Relaxed point defects in Li2TlGaZn4S8 (P-42m)

Each is one defect in a periodic cell, named by the atoms that it adds and removes. Nearby atoms may have rearranged, and its site needn't be the most stable one. Unless it was free, the lattice is the bulk crystal's, which may come from another functional.

One S vacancy (Ga4Li8S31Tl4Zn16, charge +2), loosely relaxed in r2SCAN+rVV10:
63
Lattice="-10.9112 0 0 0 -10.9112 0 -5.4556 -5.4556 10.8995" pbc="T T T"
Li -5.438 -10.912 0.008
Li -10.906 -5.439 0.005
Li -5.439 -5.445 0.059
S -4.157 -9.623 1.515
S -1.334 -6.738 1.477
S -9.617 -4.16 1.514
S -4.138 -4.139 1.52
S -6.741 -1.338 1.478
S -1.292 -1.296 1.531
S -6.812 -6.813 1.566
Zn -2.756 -10.937 2.81
Zn -5.422 -8.228 2.834
Zn -8.22 -5.418 2.836
Zn -2.747 -5.429 2.832
Zn -10.937 -2.765 2.808
Zn -5.428 -2.749 2.832
Zn -7.855 -11.284 3.157
Zn -11.274 -7.852 3.155
S -9.625 -12.246 4.132
S -12.236 -9.624 4.129
S -4.136 -6.787 4.126
S -6.785 -4.134 4.131
S -4.136 -12.234 4.156
S -6.775 -9.587 4.176
S -9.579 -6.775 4.178
S -12.234 -4.141 4.157
Li -2.734 -8.185 5.434
Ga -5.464 -5.466 5.437
Li -8.183 -2.742 5.442
Li -2.721 -2.728 5.431
Ga -10.882 -10.885 5.491
Ga -5.424 -10.911 5.494
Li -8.186 -8.195 5.472
Ga -10.91 -5.428 5.494
S -12.242 -12.234 6.733
S -6.799 -12.235 6.745
S -4.124 -9.536 6.744
S -12.24 -6.797 6.745
S -6.789 -6.785 6.74
S -4.127 -4.125 6.719
S -9.571 -9.567 6.772
S -9.549 -4.124 6.751
Zn -5.473 -13.668 8.012
Zn -10.865 -13.625 8.01
Zn -13.63 -10.855 8.006
Zn -13.666 -5.469 8.012
Zn -8.179 -10.904 8.084
Zn -10.912 -8.182 8.086
Zn -5.475 -8.168 8.068
Zn -8.171 -5.471 8.067
S -12.179 -15.102 9.33
S -15.106 -12.174 9.32
S -6.757 -15.043 9.377
S -9.64 -12.198 9.385
S -12.204 -9.642 9.392
S -6.748 -9.608 9.384
S -15.045 -6.753 9.375
S -9.615 -6.744 9.377
Tl -13.341 -13.319 10.547
Li -5.593 -5.592 10.771
Tl -8.238 -13.657 10.867
Tl -13.662 -8.234 10.869
Tl -8.187 -8.178 10.875

One S vacancy (Ga4Li8S31Tl4Zn16, charge -2), loosely relaxed in r2SCAN+rVV10:
63
Lattice="-10.9112 0 0 0 -10.9112 0 -5.4556 -5.4556 10.8995" pbc="T T T"
Tl -2.69 -8.209 0.219
Tl -8.112 -2.781 0.225
Tl -8.782 -8.766 0.438
S -6.931 -6.899 1.456
S -1.118 -6.458 1.549
S -4.168 -4.14 1.481
S -1.32 -1.291 1.486
S -4.374 -9.783 1.578
S -9.809 -4.334 1.575
S -6.498 -1.085 1.561
Zn -5.533 -8.163 2.743
Zn -8.183 -5.495 2.748
Zn -2.815 -10.928 2.776
Zn -2.705 -5.361 2.824
Zn -10.965 -2.788 2.772
Zn -5.389 -2.679 2.83
Zn -7.812 -11.15 3.13
Zn -11.149 -7.801 3.084
S -9.591 -12.212 4.031
S -12.199 -9.578 4.023
S -4.121 -6.78 4.047
S -6.784 -4.113 4.068
S -4.074 -12.246 4.232
S -12.267 -4.061 4.234
S -6.756 -9.521 4.282
S -9.533 -6.747 4.264
Ga -10.879 -10.878 5.411
Li -2.733 -8.184 5.39
Ga -5.432 -5.439 5.372
Li -8.195 -2.737 5.414
Li -13.629 -13.612 5.542
Ga -5.389 -10.889 5.524
Li -8.179 -8.16 5.52
Ga -10.915 -5.394 5.511
S -12.189 -12.201 6.681
S -6.777 -12.244 6.707
S -9.563 -9.577 6.697
S -12.251 -6.786 6.711
S -6.743 -6.766 6.682
S -4.122 -4.146 6.681
S -4.047 -9.569 6.774
S -9.595 -4.071 6.774
Zn -8.204 -10.951 8.049
Zn -10.934 -8.208 8.035
Zn -5.387 -8.116 8.045
Zn -8.122 -5.416 8.012
Zn -5.406 -13.632 8.055
Zn -13.589 -10.97 8.134
Zn -13.624 -5.427 8.081
Zn -10.955 -13.585 8.158
S -6.724 -15.063 9.288
S -12.151 -9.635 9.32
S -6.759 -9.57 9.287
S -15.012 -6.762 9.348
S -9.576 -6.756 9.283
S -12.334 -14.961 9.371
S -14.975 -12.326 9.359
S -9.586 -12.192 9.358
Li -5.357 -10.91 10.669
Li -5.519 -5.535 10.719
Li -10.916 -5.358 10.669
Tl -8.204 -8.197 10.828
Li -11.005 -11.032 10.871

One S vacancy (Ga4Li8S31Tl4Zn16, charge -1, atomic moments summing to 0.7 μB), loosely relaxed in r2SCAN+rVV10:
63
Lattice="-10.9112 0 0 0 -10.9112 0 -5.4556 -5.4556 10.8995" pbc="T T T"
Tl -2.74 -8.202 0.004
Li -5.552 -5.567 0.019
Tl -8.169 -2.761 0.011
Tl -8.772 -8.759 0.457
S -4.234 -9.658 1.545
S -6.917 -6.908 1.46
S -1.248 -6.612 1.495
S -9.671 -4.217 1.541
S -4.166 -4.15 1.487
S -1.301 -1.292 1.497
S -6.629 -1.229 1.51
Zn -8.14 -5.484 2.747
Zn -2.773 -10.911 2.78
Zn -5.501 -8.134 2.756
Zn -2.733 -5.403 2.821
Zn -10.933 -2.772 2.78
Zn -5.41 -2.716 2.829
Zn -7.842 -11.178 3.11
Zn -11.157 -7.841 3.062
S -9.598 -12.213 4.08
S -12.194 -9.583 4.067
S -4.129 -6.775 4.1
S -6.779 -4.124 4.106
S -4.091 -12.233 4.175
S -6.742 -9.55 4.222
S -9.551 -6.739 4.203
S -12.248 -4.099 4.175
Li -2.732 -8.187 5.413
Ga -5.433 -5.434 5.417
Li -8.193 -2.74 5.435
Li -13.621 -13.619 5.477
Ga -10.876 -10.874 5.452
Ga -5.388 -10.894 5.506
Li -8.174 -8.166 5.461
Ga -10.908 -5.403 5.495
S -12.213 -12.21 6.696
S -6.767 -12.24 6.718
S -9.547 -9.555 6.717
S -12.244 -6.778 6.721
S -6.769 -6.775 6.699
S -4.108 -4.12 6.698
S -4.057 -9.578 6.781
S -9.604 -4.079 6.784
Zn -8.167 -10.92 8.047
Zn -10.918 -8.182 8.044
Zn -5.418 -8.142 8.038
Zn -8.147 -5.429 8.027
Zn -10.986 -13.608 8.15
Zn -5.387 -13.605 8.067
Zn -13.613 -10.979 8.142
Zn -13.59 -5.391 8.078
S -6.711 -15.073 9.31
S -9.62 -12.153 9.338
S -12.145 -9.635 9.337
S -6.737 -9.583 9.332
S -15.053 -6.716 9.329
S -9.591 -6.74 9.326
S -12.315 -14.974 9.418
S -14.984 -12.311 9.403
Li -10.919 -16.275 10.773
Li -16.272 -10.92 10.77
Tl -8.196 -8.192 10.842
Li -5.487 -5.491 10.802

One Li vacancy (Ga4Li7S32Tl4Zn16, charge -1), relaxed in r2SCAN+rVV10:
63
Lattice="-10.9112 0 0 0 -10.9112 0 -5.4556 -5.4556 10.8995" pbc="T T T"
Li -5.457 -10.911 0.005
Tl -8.261 -8.255 0.024
Li -10.911 -5.46 0.005
Li -5.456 -5.456 0.009
Tl -2.657 -2.651 0.024
S -9.677 -9.675 1.491
S -4.136 -9.608 1.52
S -6.782 -6.783 1.503
S -1.308 -6.779 1.517
S -9.609 -4.136 1.52
S -4.13 -4.13 1.504
S -6.777 -1.305 1.518
S -1.237 -1.237 1.494
Zn -8.211 -10.883 2.803
Zn -2.692 -10.93 2.808
Zn -10.884 -8.212 2.803
Zn -5.462 -8.193 2.807
Zn -8.189 -5.46 2.805
Zn -2.729 -5.461 2.806
Zn -10.934 -2.695 2.808
Zn -5.461 -2.73 2.806
S -4.131 -12.237 4.134
S -6.781 -9.592 4.146
S -9.59 -6.779 4.144
S -4.134 -6.786 4.131
S -12.237 -4.131 4.137
S -6.786 -4.135 4.133
S -9.581 -12.233 4.159
S -12.233 -9.581 4.161
Ga -5.453 -10.916 5.449
Li -8.185 -8.189 5.439
Li -2.73 -8.184 5.447
Ga -5.454 -5.455 5.438
Li -8.179 -2.732 5.447
Li -2.725 -2.728 5.438
Ga -10.912 -10.912 5.455
Ga -10.914 -5.453 5.45
S -6.79 -6.783 6.728
S -4.128 -4.123 6.733
S -12.246 -12.24 6.757
S -6.788 -12.238 6.754
S -9.584 -9.579 6.756
S -4.13 -9.579 6.753
S -12.244 -6.786 6.751
S -9.583 -4.124 6.754
Zn -5.488 -13.674 8.084
Zn -10.913 -13.634 8.081
Zn -13.638 -10.904 8.081
Zn -8.179 -10.902 8.081
Zn -10.91 -8.179 8.081
Zn -5.438 -8.15 8.078
Zn -13.673 -5.483 8.081
Zn -8.156 -5.434 8.08
S -12.229 -15.065 9.375
S -6.689 -15.143 9.408
S -15.07 -12.224 9.37
S -9.593 -12.224 9.391
S -12.23 -9.586 9.398
S -6.755 -9.593 9.38
S -9.598 -6.755 9.378
S -15.143 -6.684 9.401
Tl -8.118 -13.71 10.855
Tl -13.721 -8.105 10.854

One Zn vacancy (Ga4Li8S32Tl4Zn15, charge -2), loosely relaxed in r2SCAN+rVV10:
63
Lattice="-10.9112 0 0 0 -10.9112 0 -5.4556 -5.4556 10.8995" pbc="T T T"
Li -10.883 -10.884 0.041
Li -0.031 -5.49 0.044
Tl -8.276 -8.292 0.095
Tl -2.646 -8.068 0.098
S -4.142 -9.609 1.506
S -6.775 -6.764 1.507
S -4.154 -4.155 1.517
S -9.596 -4.138 1.516
S -6.749 -1.312 1.513
S -1.321 -1.321 1.516
S -9.668 -9.601 1.592
S -1.234 -6.782 1.602
Zn -8.233 -10.9 2.775
Zn -5.461 -8.19 2.802
Zn -2.669 -5.481 2.781
Zn -10.915 -2.731 2.835
Zn -5.456 -2.737 2.824
Zn -2.695 -10.862 2.879
Zn -8.22 -5.507 2.877
S -4.136 -12.244 4.141
S -12.177 -9.594 4.091
S -6.785 -9.595 4.14
S -9.652 -6.776 4.086
S -4.132 -6.783 4.137
S -6.779 -4.132 4.144
S -9.573 -12.265 4.159
S -12.253 -4.106 4.163
Ga -10.968 -10.9 5.391
Ga -5.458 -10.908 5.436
Li -13.568 -8.227 5.376
Li -8.254 -8.15 5.37
Ga -10.855 -5.469 5.394
Ga -5.45 -5.462 5.436
Li -2.736 -13.634 5.461
Li -8.174 -2.739 5.46
S -9.592 -9.596 6.727
S -4.119 -9.577 6.735
S -12.237 -6.767 6.729
S -6.799 -6.788 6.732
S -12.241 -12.252 6.762
S -6.778 -12.236 6.756
S -9.585 -4.112 6.767
S -4.138 -4.127 6.759
Zn -10.916 -8.185 8.017
Zn -5.463 -8.186 8.044
Zn -10.911 -13.633 8.087
Zn -5.457 -13.636 8.099
Zn -13.644 -10.93 8.062
Zn -8.21 -10.91 8.055
Zn -13.615 -5.453 8.058
Zn -8.178 -5.436 8.067
S -12.22 -15.056 9.384
S -6.778 -15.05 9.397
S -15.046 -12.224 9.394
S -9.603 -12.214 9.385
S -12.221 -9.594 9.362
S -6.757 -9.616 9.365
S -15.074 -6.754 9.357
S -9.609 -6.773 9.357
Li -10.897 -16.36 10.891
Li -10.928 -10.92 10.896
Tl -13.654 -8.172 10.893
Tl -8.181 -8.189 10.894

One Zn vacancy (Ga4Li8S32Tl4Zn15, charge -1, atomic moments summing to 0.7 μB), relaxed in r2SCAN+rVV10:
63
Lattice="-10.9112 0 0 0 -10.9112 0 -5.4556 -5.4556 10.8995" pbc="T T T"
Li -0.016 -10.896 0.029
Li -0.034 -5.479 0.046
Tl -8.278 -8.237 0.102
Tl -2.65 -8.082 0.098
S -4.138 -9.608 1.514
S -6.774 -6.761 1.523
S -4.161 -4.152 1.512
S -9.596 -4.139 1.514
S -6.751 -1.306 1.511
S -1.322 -1.334 1.512
S -9.655 -9.651 1.609
S -1.24 -6.78 1.617
Zn -8.197 -10.926 2.822
Zn -5.455 -8.192 2.811
Zn -2.681 -5.462 2.782
Zn -10.915 -2.739 2.83
Zn -5.455 -2.731 2.827
Zn -2.705 -10.894 2.855
Zn -8.212 -5.479 2.872
S -4.132 -12.24 4.146
S -12.148 -9.607 4.051
S -6.78 -9.592 4.149
S -9.64 -6.777 4.081
S -4.135 -6.769 4.127
S -6.778 -4.125 4.148
S -9.565 -12.286 4.161
S -12.261 -4.099 4.159
Li -13.564 -8.194 5.345
Ga -10.93 -10.92 5.397
Ga -5.45 -10.906 5.444
Li -8.247 -8.164 5.377
Ga -10.889 -5.467 5.386
Ga -5.452 -5.457 5.44
Li -2.737 -13.631 5.465
Li -8.173 -2.748 5.481
S -9.591 -9.596 6.728
S -4.092 -9.568 6.72
S -12.241 -6.774 6.728
S -6.805 -6.782 6.73
S -12.237 -12.243 6.754
S -6.77 -12.234 6.756
S -9.61 -4.129 6.761
S -4.136 -4.126 6.757
Zn -10.918 -8.188 8.024
Zn -5.456 -8.177 8.032
Zn -10.921 -13.633 8.096
Zn -5.459 -13.642 8.093
Zn -13.641 -10.925 8.067
Zn -8.2 -10.908 8.055
Zn -13.625 -5.453 8.059
Zn -8.187 -5.436 8.066
S -12.246 -15.049 9.4
S -6.784 -15.046 9.394
S -15.06 -12.218 9.393
S -9.596 -12.218 9.382
S -12.216 -9.601 9.366
S -6.747 -9.608 9.357
S -9.617 -6.767 9.355
S -15.074 -6.749 9.366
Li -10.896 -16.352 10.893
Li -10.927 -10.927 10.895
Tl -13.65 -8.179 10.89
Tl -8.19 -8.193 10.879

One Ga vacancy (Ga3Li8S32Tl4Zn16, charge -3), loosely relaxed in r2SCAN+rVV10:
63
Lattice="-10.9112 0 0 0 -10.9112 0 -5.4556 -5.4556 10.8995" pbc="T T T"
Li -10.907 -10.911 0.044
Li -5.453 -10.906 0.008
Li -10.912 -5.456 0.007
Tl -2.696 -2.687 0.002
S -9.594 -9.599 1.546
S -4.156 -9.607 1.496
S -6.756 -6.763 1.512
S -1.301 -6.754 1.493
S -9.603 -4.165 1.492
S -4.146 -4.154 1.517
S -6.744 -1.306 1.492
S -1.308 -1.315 1.545
Zn -5.453 -8.203 2.824
Zn -8.196 -5.461 2.82
Zn -2.704 -5.462 2.824
Zn -5.454 -2.714 2.825
Zn -8.246 -11.029 2.893
Zn -2.649 -10.797 2.898
Zn -11.026 -8.258 2.899
Zn -10.794 -2.663 2.895
S -4.13 -12.227 4.127
S -6.776 -9.597 4.127
S -9.593 -6.78 4.127
S -4.127 -6.783 4.149
S -12.224 -4.136 4.129
S -6.779 -4.134 4.147
S -9.592 -12.228 4.185
S -12.223 -9.598 4.197
Li -8.226 -13.594 5.405
Ga -5.452 -10.911 5.444
Li -13.584 -8.234 5.415
Ga -10.908 -5.457 5.445
Ga -5.452 -5.455 5.447
Li -13.593 -13.6 5.474
Li -8.22 -8.229 5.473
S -12.243 -12.234 6.7
S -9.585 -9.575 6.704
S -6.785 -6.778 6.745
S -4.128 -4.123 6.746
S -6.784 -12.226 6.758
S -4.13 -9.589 6.762
S -12.232 -6.775 6.764
S -9.592 -4.122 6.758
Zn -11.028 -13.569 7.985
Zn -13.573 -11.021 7.99
Zn -8.247 -10.79 7.988
Zn -10.794 -8.239 7.993
Zn -5.46 -13.618 8.063
Zn -5.456 -8.197 8.062
Zn -13.622 -5.449 8.068
Zn -8.198 -5.445 8.063
S -9.61 -12.208 9.34
S -12.211 -9.605 9.349
S -12.209 -15.075 9.403
S -6.754 -15.063 9.383
S -15.084 -12.205 9.398
S -6.741 -9.607 9.403
S -15.069 -6.753 9.379
S -9.611 -6.732 9.401
Tl -13.679 -13.667 10.898
Tl -8.225 -13.597 10.872
Li -10.908 -10.911 10.869
Tl -13.606 -8.216 10.875

One Ga vacancy (Ga3Li8S32Tl4Zn16, charge -2, atomic moments summing to 0.7 μB), relaxed in r2SCAN+rVV10:
63
Lattice="-10.9112 0 0 0 -10.9112 0 -5.4556 -5.4556 10.8995" pbc="T T T"
Li -10.908 -10.91 0.023
Li -5.452 -10.91 0.009
Li -10.91 -5.456 0.01
S -9.59 -9.592 1.516
S -4.151 -9.609 1.514
S -6.76 -6.761 1.514
S -1.301 -6.757 1.515
S -9.61 -4.15 1.514
S -4.147 -4.148 1.52
S -6.754 -1.302 1.515
S -1.321 -1.315 1.511
Zn -5.459 -8.195 2.827
Zn -8.194 -5.461 2.826
Zn -2.714 -5.452 2.833
Zn -5.449 -2.717 2.835
Zn -8.244 -10.987 2.87
Zn -2.655 -10.824 2.874
Zn -10.994 -8.252 2.874
Zn -10.841 -2.658 2.865
S -4.122 -12.224 4.134
S -6.783 -9.594 4.135
S -9.594 -6.786 4.133
S -12.224 -4.124 4.136
S -9.648 -12.174 4.155
S -12.149 -9.67 4.167
S -4.122 -6.79 4.152
S -6.786 -4.128 4.153
Li -8.249 -13.569 5.404
Ga -5.453 -10.91 5.446
Li -13.553 -8.266 5.392
Ga -10.908 -5.456 5.445
Ga -5.451 -5.455 5.447
Li -13.563 -13.569 5.469
Li -8.25 -8.257 5.469
S -12.181 -12.179 6.742
S -9.641 -9.639 6.74
S -6.794 -6.79 6.737
S -4.116 -4.114 6.738
S -6.792 -12.225 6.755
S -4.118 -9.586 6.751
S -12.233 -6.789 6.751
S -9.591 -4.116 6.753
Zn -10.985 -13.578 8.023
Zn -13.579 -10.98 8.021
Zn -8.241 -10.829 8.023
Zn -10.838 -8.241 8.019
Zn -5.463 -13.623 8.055
Zn -5.45 -8.193 8.054
Zn -13.624 -5.459 8.056
Zn -8.195 -5.445 8.056
S -12.207 -15.074 9.384
S -6.758 -15.061 9.377
S -15.076 -12.202 9.379
S -9.599 -12.218 9.375
S -12.221 -9.597 9.38
S -6.744 -9.612 9.385
S -15.066 -6.755 9.372
S -9.618 -6.744 9.378
Tl -13.661 -13.652 10.883
Tl -8.203 -13.617 10.892
Li -10.907 -10.91 10.887
Tl -13.624 -8.196 10.893
Tl -8.169 -8.161 10.882

One Tl vacancy (Ga4Li8S32Tl3Zn16, charge -3), loosely relaxed in r2SCAN+rVV10:
63
Lattice="-10.9112 0 0 0 -10.9112 0 -5.4556 -5.4556 10.8995" pbc="T T T"
Li -10.813 -10.817 0.04
Li -5.548 -5.555 0.039
S -9.491 -9.486 1.406
S -6.879 -6.872 1.41
S -4.141 -9.597 1.542
S -1.317 -6.767 1.539
S -4.158 -4.159 1.503
S -9.601 -4.137 1.542
S -6.768 -1.316 1.538
S -1.296 -1.294 1.509
Zn -8.279 -10.804 2.725
Zn -10.808 -8.277 2.727
Zn -5.56 -8.083 2.73
Zn -8.088 -5.554 2.73
Zn -2.712 -10.892 2.833
Zn -2.744 -5.471 2.827
Zn -10.898 -2.712 2.835
Zn -5.471 -2.745 2.828
S -4.12 -12.247 4.142
S -6.769 -9.597 4.128
S -9.595 -6.77 4.127
S -12.247 -4.125 4.144
S -9.574 -12.216 4.15
S -12.217 -9.574 4.152
S -4.145 -6.79 4.153
S -6.792 -4.145 4.153
Ga -5.464 -10.901 5.435
Li -8.179 -8.186 5.4
Li -2.728 -8.187 5.441
Ga -10.898 -5.466 5.436
Li -8.181 -2.723 5.441
Li -13.635 -13.642 5.489
Ga -10.915 -10.916 5.46
Ga -5.451 -5.45 5.459
S -6.765 -12.253 6.739
S -4.112 -9.6 6.74
S -12.254 -6.769 6.733
S -9.596 -4.11 6.736
S -12.226 -12.225 6.757
S -9.568 -9.565 6.755
S -6.799 -6.797 6.756
S -4.142 -4.14 6.757
Zn -8.16 -10.928 8.057
Zn -10.932 -8.161 8.058
Zn -5.436 -8.205 8.06
Zn -13.547 -5.352 8.148
Zn -8.205 -5.435 8.059
Zn -11.014 -13.729 8.151
Zn -5.349 -13.552 8.158
Zn -13.725 -11.017 8.157
S -6.769 -15.063 9.358
S -9.599 -12.213 9.351
S -12.213 -9.598 9.359
S -6.733 -9.634 9.399
S -15.061 -6.766 9.352
S -9.637 -6.731 9.394
S -12.339 -14.939 9.469
S -14.935 -12.341 9.476
Li -11.03 -16.248 10.882
Tl -8.187 -13.637 10.888
Li -16.248 -11.031 10.879
Tl -13.641 -8.182 10.887
Tl -8.185 -8.178 10.875

One Tl vacancy (Ga4Li8S32Tl3Zn16, charge -2, atomic moments summing to 0.6 μB), relaxed in r2SCAN+rVV10:
63
Lattice="-10.9112 0 0 0 -10.9112 0 -5.4556 -5.4556 10.8995" pbc="T T T"
Li -10.762 -10.766 0.031
Li -5.598 -5.602 0.028
S -4.152 -9.592 1.53
S -9.409 -9.407 1.462
S -6.957 -6.956 1.458
S -1.306 -6.768 1.53
S -9.595 -4.15 1.531
S -4.174 -4.175 1.489
S -6.769 -1.305 1.531
S -1.28 -1.278 1.492
Zn -2.719 -10.894 2.815
Zn -8.226 -10.813 2.769
Zn -10.817 -8.226 2.769
Zn -5.553 -8.135 2.769
Zn -8.135 -5.55 2.769
Zn -2.739 -5.468 2.816
Zn -10.899 -2.719 2.815
Zn -5.468 -2.742 2.815
S -9.567 -12.215 4.124
S -4.12 -12.247 4.13
S -12.216 -9.564 4.126
S -4.151 -6.799 4.127
S -6.801 -4.151 4.128
S -12.246 -4.122 4.134
S -6.758 -9.606 4.17
S -9.604 -6.759 4.169
Ga -10.904 -10.903 5.434
Li -8.18 -8.185 5.422
Li -2.729 -8.186 5.444
Ga -5.461 -5.46 5.437
Li -8.179 -2.723 5.443
Li -13.636 -13.64 5.466
Ga -5.445 -10.921 5.46
Ga -10.92 -5.448 5.463
S -12.219 -12.217 6.721
S -4.148 -4.143 6.721
S -6.762 -12.259 6.763
S -9.573 -9.57 6.752
S -4.106 -9.604 6.762
S -12.265 -6.763 6.761
S -6.795 -6.793 6.753
S -9.6 -4.103 6.758
Zn -11.019 -13.696 8.123
Zn -5.348 -13.582 8.133
Zn -13.698 -11.023 8.132
Zn -8.17 -10.921 8.066
Zn -10.927 -8.17 8.066
Zn -5.442 -8.196 8.065
Zn -8.194 -5.438 8.066
Zn -13.586 -5.347 8.126
S -6.755 -15.059 9.367
S -12.395 -14.883 9.446
S -9.615 -12.217 9.357
S -12.22 -9.611 9.364
S -6.728 -9.636 9.402
S -15.061 -6.753 9.359
S -9.637 -6.727 9.395
S -14.873 -12.407 9.456
Li -11.049 -16.227 10.871
Tl -8.187 -13.634 10.884
Li -16.219 -11.057 10.87
Tl -13.641 -8.18 10.885
Tl -8.184 -8.18 10.884

One interstitial S atom (Ga4Li8S33Tl4Zn16, charge -2), loosely relaxed in r2SCAN+rVV10:
65
Lattice="-10.9112 0 0 0 -10.9112 0 -5.4556 -5.4556 10.8995" pbc="T T T"
Tl -2.719 -2.756 0.126
Tl -8.005 -8.249 0.379
S -10.113 -9.732 1.339
S -4.15 -9.525 1.501
S -1.39 -6.7 1.477
S -6.512 -6.222 1.491
S -4.346 -4.21 1.524
S -9.655 -4.095 1.514
S -6.858 -1.276 1.493
S -1.237 -1.144 1.503
Zn -8.57 -10.937 2.496
Zn -5.361 -7.851 2.614
Zn -2.684 -10.815 2.794
Zn -11.001 -8.181 2.756
Zn -8.156 -5.35 2.82
Zn -2.835 -5.42 2.789
Zn -5.558 -2.714 2.817
Zn -10.98 -2.646 2.798
S -7.237 -9.077 3.233
S -4.05 -12.28 4.043
S -9.626 -6.742 4.026
S -9.641 -12.222 4.143
S -12.288 -4.106 4.061
S -12.288 -9.512 4.202
S -4.118 -6.759 4.219
S -6.836 -4.024 4.255
S -7.053 -10.23 4.962
Li -8.232 -8.169 5.349
Ga -10.924 -5.42 5.333
Ga -10.95 -10.876 5.446
Li -13.618 -2.749 5.422
Li -8.147 -13.458 5.514
Li -2.749 -8.164 5.492
Ga -5.484 -5.406 5.463
Ga -5.174 -11.151 5.634
S -12.214 -6.759 6.641
S -9.566 -4.112 6.607
S -12.241 -12.259 6.722
S -6.794 -6.817 6.679
S -4.097 -4.127 6.739
S -9.641 -9.562 6.768
S -3.979 -9.648 6.79
S -6.612 -12.381 6.936
Zn -10.909 -13.714 7.999
Zn -8.101 -10.892 7.999
Zn -5.452 -8.257 7.972
Zn -10.911 -8.09 8.031
Zn -8.266 -5.498 7.957
Zn -13.555 -5.442 8.016
Zn -13.594 -11.015 8.172
Zn -5.295 -13.726 8.264
S -9.55 -12.259 9.246
S -15.013 -6.815 9.241
S -12.166 -15.093 9.283
S -6.825 -15.145 9.285
S -12.185 -9.556 9.314
S -6.721 -9.612 9.305
S -9.614 -6.732 9.337
S -14.959 -12.278 9.482
Li -10.772 -10.828 10.641
Li -5.559 -5.618 10.635
Tl -8.141 -13.666 10.816
Li -5.437 -10.923 10.833
Li -10.925 -5.435 10.847
Tl -13.652 -8.23 10.85

One interstitial S atom (Ga4Li8S33Tl4Zn16, charge -1, atomic moments summing to 0.7 μB), loosely relaxed in r2SCAN+rVV10:
65
Lattice="-10.9112 0 0 0 -10.9112 0 -5.4556 -5.4556 10.8995" pbc="T T T"
Tl -8.081 -8.234 0.155
S -9.99 -9.647 1.342
S -6.648 -6.398 1.42
S -4.127 -9.537 1.492
S -1.359 -6.706 1.481
S -9.646 -4.11 1.516
S -4.238 -4.125 1.511
S -6.833 -1.263 1.505
S -1.317 -1.251 1.488
Zn -8.503 -10.919 2.533
Zn -5.308 -7.866 2.598
Zn -2.698 -10.846 2.794
Zn -10.975 -8.153 2.788
Zn -8.177 -5.389 2.821
Zn -2.779 -5.395 2.781
Zn -10.988 -2.691 2.798
Zn -5.52 -2.69 2.822
S -7.191 -8.994 3.297
S -4.052 -12.269 4.09
S -9.663 -12.227 4.102
S -9.629 -6.737 4.082
S -12.278 -4.107 4.103
S -12.272 -9.537 4.165
S -4.099 -6.729 4.17
S -6.808 -4.064 4.191
S -7.091 -10.28 4.911
Li -8.153 -13.496 5.443
Ga -10.946 -10.888 5.437
Li -8.228 -8.178 5.383
Li -2.74 -8.165 5.445
Ga -10.929 -5.418 5.382
Ga -5.47 -5.416 5.448
Li -13.618 -2.746 5.443
Ga -5.202 -11.137 5.657
S -9.558 -4.098 6.636
S -12.241 -12.25 6.733
S -12.239 -6.767 6.671
S -6.78 -6.819 6.682
S -4.099 -4.136 6.744
S -9.645 -9.571 6.771
S -4.001 -9.611 6.783
S -6.667 -12.393 6.918
Zn -10.898 -13.68 8.008
Zn -8.135 -10.912 8.005
Zn -5.45 -8.232 8
Zn -10.938 -8.125 8.03
Zn -13.592 -5.462 8.038
Zn -8.23 -5.484 7.955
Zn -13.587 -10.97 8.142
Zn -5.334 -13.742 8.224
S -6.804 -15.159 9.316
S -12.153 -15.107 9.297
S -9.571 -12.242 9.293
S -12.187 -9.565 9.35
S -6.739 -9.618 9.322
S -15.037 -6.802 9.295
S -9.637 -6.716 9.321
S -15.011 -12.235 9.423
Li -10.783 -10.821 10.734
Li -5.551 -5.599 10.733
Tl -8.127 -13.653 10.818
Li -10.91 -16.345 10.887
Li -5.439 -10.911 10.862
Tl -13.647 -8.217 10.872
Tl -8.201 -8.178 10.874

One interstitial Li atom (Ga4Li9S32Tl4Zn16, charge +1), loosely relaxed in r2SCAN+rVV10:
65
Lattice="-10.9112 0 0 0 -10.9112 0 -5.4556 -5.4556 10.8995" pbc="T T T"
Li -5.454 -10.915 0.027
Li -10.908 -5.459 0.027
Li -5.456 -5.459 0.027
S -4.159 -9.593 1.523
S -9.543 -9.546 1.504
S -6.761 -6.764 1.535
S -1.319 -6.753 1.521
S -9.59 -4.161 1.524
S -4.149 -4.153 1.532
S -1.365 -1.367 1.506
S -6.75 -1.322 1.522
Li -10.905 -10.918 2.739
Zn -8.083 -10.876 2.821
Zn -2.817 -10.941 2.823
Zn -5.447 -8.176 2.843
Zn -10.875 -8.088 2.821
Zn -2.73 -5.46 2.84
Zn -8.172 -5.449 2.842
Zn -10.94 -2.82 2.823
Zn -5.458 -2.737 2.839
S -9.6 -12.216 4.136
S -12.21 -9.606 4.135
S -4.141 -12.256 4.175
S -6.764 -9.567 4.178
S -9.563 -6.768 4.177
S -4.128 -6.777 4.154
S -12.252 -4.144 4.176
S -6.775 -4.132 4.155
Li -2.729 -8.184 5.431
Li -8.176 -2.738 5.433
Li -13.638 -13.645 5.464
Ga -5.454 -10.914 5.472
Li -8.178 -8.185 5.466
Ga -10.91 -5.458 5.471
Ga -5.456 -5.459 5.461
Ga -10.909 -10.913 5.56
S -6.796 -12.25 6.742
S -4.117 -9.574 6.744
S -12.252 -6.794 6.741
S -9.575 -4.118 6.745
S -12.253 -12.252 6.783
S -9.572 -9.569 6.786
S -6.788 -6.785 6.757
S -4.127 -4.126 6.752
Zn -10.892 -13.652 8.076
Zn -5.465 -13.649 8.053
Zn -13.649 -10.891 8.077
Zn -8.171 -10.935 8.075
Zn -10.939 -8.171 8.076
Zn -5.45 -8.177 8.058
Zn -13.648 -5.463 8.053
Zn -8.176 -5.448 8.06
S -12.199 -15.092 9.373
S -6.762 -15.059 9.379
S -15.091 -12.199 9.368
S -9.617 -12.208 9.39
S -12.21 -9.615 9.395
S -6.734 -9.627 9.374
S -15.063 -6.761 9.374
S -9.627 -6.734 9.37
Tl -13.556 -13.552 10.799
Tl -8.272 -8.27 10.799
Tl -8.188 -13.637 10.887
Tl -13.644 -8.182 10.885
Li -5.452 -5.454 10.856
